Relaxed surfaces of Hf5O2 (C2/c)

Miller indices refer to the conventional cell with roughly a = 14.0 Å, b = 5.6 Å, c = 6.0 Å, beta = 105.4°. A slab's termination, or an adsorbate's site, needn't be the most stable one. Unless it was free, the lattice is the bulk crystal's, which may come from another functional.

A (510) slab (50 Hf and 20 O atoms), relaxed in r2SCAN:
70
Lattice="6.0066 0 0 -1.7777 15.5955 0 0 0 27.2611" pbc="T T F"
O 4.208 3.716 7.754
O 1.144 1.138 8.547
O 3.676 10.589 8.538
Hf -0.032 3.057 8.568
Hf 2.649 12.563 8.616
Hf 5.242 0.066 8.683
Hf 0.947 6.309 8.666
Hf 1.764 9.46 8.65
Hf 3.061 2.337 8.797
Hf 4 5.38 8.943
Hf -0.321 11.669 8.992
Hf 0.473 14.83 9.003
Hf 4.797 8.646 9.053
O 0.714 8.073 9.997
O 2.388 14.291 9.958
Hf 1.777 4.39 10.914
Hf 0.972 1.263 10.972
Hf 2.666 7.492 10.973
Hf 3.459 10.617 10.982
Hf 4.328 13.724 10.979
O 3.728 5.543 11.18
O -0.593 11.754 11.185
Hf 3.95 0.394 11.416
Hf 4.801 3.518 11.414
Hf -0.331 6.642 11.383
Hf 0.444 9.773 11.416
Hf 1.339 12.89 11.362
O 2.407 9.235 12.383
O 0.719 2.954 12.452
Hf 2.66 2.436 13.424
Hf 3.46 5.558 13.413
Hf 4.342 8.658 13.406
Hf -0.822 11.827 13.403
Hf 0.016 14.922 13.471
O 3.725 0.483 13.641
O -0.601 6.66 13.621
Hf 5.671 1.585 13.849
Hf 0.465 4.707 13.837
Hf 1.33 7.817 13.791
Hf 2.169 10.912 13.858
Hf 3.011 14.081 13.856
O 2.406 4.189 14.809
O -1.06 13.503 14.878
Hf 4.33 3.626 15.847
Hf 5.181 6.749 15.845
Hf 0.903 12.966 15.845
Hf 3.456 0.501 15.879
Hf 0.007 9.848 15.899
O 5.403 1.6 16.081
O 1.94 10.985 16.076
Hf 1.348 2.753 16.347
Hf 2.153 5.88 16.289
Hf 3.025 9.015 16.282
Hf 3.894 12.121 16.279
Hf -1.319 15.247 16.288
O 4.965 8.448 17.303
O 0.633 14.666 17.264
Hf 2.557 14.093 18.208
Hf 5.131 1.763 18.318
Hf 0.874 7.909 18.258
Hf 1.668 11.07 18.269
Hf 0.064 4.806 18.464
Hf 2.178 0.834 18.595
Hf 3.889 7.077 18.578
Hf 4.704 10.176 18.645
Hf -0.417 13.278 18.611
Hf 3.156 4.086 18.693
O 1.981 6.005 18.714
O 3.678 12.15 18.723
O 4.923 3.427 19.508

A (112) slab (50 Hf and 20 O atoms), relaxed in r2SCAN:
70
Lattice="7.5501 0 0 -2.7662 12.437 0 0 0 27.1788" pbc="T T F"
O 0.945 5.186 7.755
O 1.279 1.144 8.515
Hf 2.486 6.289 8.514
Hf 6.602 1.402 8.601
Hf 4.53 3.944 8.645
O 4.726 6.191 8.553
Hf -1.649 11.373 8.581
Hf 0.437 8.895 8.674
Hf 1.397 3.441 8.795
Hf -0.59 5.947 8.889
Hf 3.46 1.014 9.015
Hf 4.903 8.417 9.014
Hf 2.888 10.989 8.956
O 5.038 2.264 9.943
O -1.158 9.74 9.966
Hf 1.061 1.061 10.939
Hf 6.615 3.588 10.902
Hf 2.461 8.549 10.931
Hf 0.429 11.006 10.938
Hf 4.527 6.051 10.963
O -0.802 5.803 11.119
O 2.657 10.815 11.181
Hf 4.878 10.577 11.346
Hf 5.54 0.614 11.377
Hf 3.484 3.119 11.362
Hf 1.432 5.633 11.383
Hf -0.664 8.062 11.372
O 7.061 1.929 12.382
O 2.992 6.875 12.375
Hf 3.155 0.736 13.388
Hf 1.08 3.179 13.36
Hf -1.025 5.68 13.377
Hf 4.51 8.192 13.364
Hf 2.423 10.649 13.409
O 3.31 2.995 13.611
O 4.646 10.412 13.568
Hf 0.017 0.234 13.791
Hf 5.533 2.758 13.77
Hf 3.446 5.216 13.815
Hf 1.431 7.727 13.802
Hf -0.674 10.228 13.819
O 4.964 6.533 14.804
O 0.895 11.478 14.796
Hf 5.183 0.356 15.802
Hf 3.078 2.83 15.833
Hf 1.07 5.345 15.807
Hf -1.027 7.774 15.796
Hf 4.472 10.288 15.816
O 5.299 2.592 15.997
O 1.208 7.604 16.06
Hf -0.023 2.401 16.241
Hf 5.495 4.858 16.248
Hf 3.429 7.356 16.216
Hf -0.655 12.346 16.239
Hf 1.341 9.819 16.276
O 1.564 3.667 17.213
O 2.918 11.143 17.236
Hf 5.068 2.418 18.223
Hf 3.053 4.99 18.165
Hf 4.496 12.393 18.164
Hf 0.996 7.46 18.29
Hf -0.991 9.966 18.384
Hf -0.031 4.512 18.504
Hf 3.426 9.463 18.534
Hf 2.055 2.034 18.598
O 3.23 7.216 18.626
Hf 1.354 12.005 18.578
Hf 5.47 7.118 18.664
O -0.873 12.263 18.664
O -0.539 8.221 19.424

A (22-1) slab (50 Hf and 20 O atoms), relaxed in r2SCAN:
70
Lattice="7.5501 0 0 -2.6312 12.3161 0 0 0 27.3241" pbc="T T F"
O 1.179 10.241 7.73
O 3.457 3.873 8.54
Hf 2.548 11.519 8.523
O 5.499 1.453 8.558
Hf 1.257 4.094 8.645
Hf -0.82 6.587 8.611
Hf 3.291 1.649 8.734
Hf 4.651 9.096 8.699
Hf 1.589 8.601 8.923
Hf -0.37 11.027 8.895
Hf 0.174 1.279 8.999
Hf 5.722 3.648 8.992
Hf 3.715 6.043 8.991
O -0.326 4.911 9.953
O 5.206 7.353 9.984
Hf 5.376 1.318 10.993
Hf 3.329 3.739 11.003
Hf 1.23 6.215 10.988
Hf -0.79 8.662 10.976
Hf 4.76 11.117 11.017
O 1.449 8.454 11.201
O -0.575 10.895 11.161
Hf 2.267 0.799 11.445
Hf 0.184 3.277 11.42
Hf 5.718 5.728 11.423
Hf 3.672 8.178 11.377
Hf 1.675 10.705 11.351
O 3.185 11.953 12.421
O 3.836 2.074 12.459
Hf 1.292 8.338 13.431
Hf -0.709 10.758 13.446
Hf -0.173 0.914 13.472
Hf 5.345 3.357 13.477
Hf 3.339 5.844 13.497
O 5.563 5.591 13.639
O 0.032 3.159 13.685
Hf 2.256 2.906 13.827
Hf 0.25 5.393 13.847
Hf 4.303 0.412 13.893
Hf 5.767 7.836 13.852
Hf 3.673 10.308 13.878
O 1.759 6.676 14.865
O -0.221 9.113 14.903
Hf 1.922 0.572 15.948
Hf -0.123 3.022 15.901
Hf 5.411 5.473 15.905
Hf 3.328 7.951 15.88
Hf 1.288 10.361 15.973
O 4.146 0.296 16.123
O 3.538 10.171 16.163
Hf 6.385 0.088 16.348
Hf 4.365 2.535 16.336
Hf 2.266 5.011 16.322
Hf 0.219 7.432 16.331
Hf -1.797 9.949 16.307
O 0.388 1.397 17.34
O 5.921 3.839 17.371
Hf 1.88 2.707 18.333
Hf -0.127 5.101 18.333
Hf 5.421 7.471 18.325
Hf 4.005 0.149 18.402
Hf 3.334 10.039 18.429
Hf 2.304 7.1 18.59
Hf -1.688 11.97 18.625
Hf 6.414 2.163 18.713
Hf 4.338 4.656 18.679
O 2.138 4.877 18.784
O 0.096 7.297 18.766
Hf 0.416 9.547 18.801
O 1.785 10.825 19.594

A (20-1) slab (30 Hf and 12 O atoms), relaxed in r2SCAN:
42
Lattice="5.6181 0 0 2.809 7.9897 0 0 0 30.3095" pbc="T T F"
O 7 4.018 7.794
Hf 5.081 0.802 8.793
Hf 2.341 2.48 8.765
Hf 5.222 3.969 8.778
Hf 2.25 5.629 8.751
Hf 5.065 7.203 8.909
O 4.216 2.402 10.095
O 7.058 7.246 10.117
Hf 3.272 0.831 11.33
Hf 6.09 2.412 11.312
Hf 3.32 4.031 11.284
Hf 6.088 5.64 11.334
Hf 3.272 7.22 11.307
O 1.443 0.803 12.6
O 4.189 5.649 12.612
Hf 5.153 0.808 13.871
Hf 2.299 2.425 13.903
Hf 5.145 4.048 13.897
Hf 2.333 5.626 13.855
Hf 5.14 7.21 13.931
O 7.013 7.202 15.149
O 7.032 4.05 15.161
Hf 3.319 0.838 16.406
Hf 6.083 2.454 16.439
Hf 3.287 4.043 16.379
Hf 3.282 7.204 16.413
Hf 6.094 5.626 16.455
O 4.175 2.459 17.71
O 4.238 5.604 17.697
Hf 5.146 0.851 18.997
Hf 2.346 2.431 18.98
Hf 5.155 4.032 19.003
Hf 2.339 5.612 18.975
Hf 5.107 7.221 19.026
O 1.402 0.861 20.214
O 6.987 4.006 20.192
Hf 3.362 4.049 21.401
Hf 3.277 0.783 21.544
Hf 6.155 2.461 21.517
Hf 3.205 7.283 21.531
Hf 6.178 5.624 21.558
O 7.045 7.234 22.515

A (001) slab (20 Hf and 8 O atoms), relaxed in r2SCAN:
28
Lattice="5.6181 0 0 2.809 7.008 0 0 0 26.0376" pbc="T T F"
Hf 2.209 2.206 7.863
O 4.177 3.244 8.338
Hf 3.2 5.141 8.26
Hf 5.018 1.211 8.783
O 7.068 6.106 8.962
Hf 6.058 4.069 9.2
Hf 5.141 6.947 9.755
Hf 3.283 3.041 10.481
Hf 7.949 5.975 11.041
O 6.97 3.962 11.27
Hf 6.158 1.878 11.521
O 4.216 6.859 11.851
Hf 5.141 4.844 12.134
Hf 3.286 0.781 12.7
Hf 2.332 3.79 13.338
Hf 3.286 6.735 13.904
O 4.211 4.72 14.187
Hf 5.078 2.693 14.517
O 4.266 0.609 14.768
Hf 6.096 5.604 14.997
Hf 2.335 1.53 15.557
Hf 3.287 4.632 16.283
Hf 5.178 0.502 16.838
O 6.977 5.473 17.076
Hf 6.218 3.36 17.255
O 1.441 1.328 17.7
Hf 5.227 6.438 17.778
Hf 3.409 2.365 18.174

A (310) slab (30 Hf and 12 O atoms), relaxed in r2SCAN with the first 17 atoms held:
42
Lattice="6.0066 0 0 -1.7777 10.8152 0 0 0 25.318" pbc="T T F"
O 0.716 6.486 10.775
Hf 3.115 0.698 11.021
O -0.595 10.351 11.098
Hf 3.459 9.235 11.162
Hf 0.455 8.494 11.758
Hf 2.669 6.184 11.851
Hf -0.334 5.443 12.448
O 3.72 4.327 12.512
Hf 1.787 3.164 12.588
O 2.408 8.192 12.834
Hf 0.949 0.143 13.243
Hf 4.79 2.432 13.177
Hf 2.175 10.158 13.887
Hf 4.341 7.868 13.954
O 0.716 2.109 14.297
Hf 1.337 7.136 14.543
O -0.595 5.973 14.619
O 1.17 3.644 7.495
Hf 2.903 4.856 7.672
Hf 5.264 2.805 7.781
Hf 2.253 1.983 8.331
Hf 2.688 10.591 8.428
O 3.748 8.729 8.845
Hf -0.285 9.813 8.987
Hf 1.859 7.505 9.119
O 4.182 1.751 9.348
Hf 4.769 6.879 9.643
Hf 0.898 4.513 9.704
Hf 3.918 3.742 10.345
Hf 0.108 1.44 10.474
Hf 3.488 4.837 14.659
Hf 0.519 4.136 15.267
Hf 2.65 1.783 15.469
Hf 5.532 1.125 15.877
O 1.93 10.726 16.109
Hf 0.035 9.586 16.19
O 2.502 3.795 16.375
Hf 3.144 8.936 16.6
Hf -0.881 6.622 16.755
Hf 2.189 5.862 17.134
Hf 4.457 3.693 17.296
O -1.092 8.537 17.553
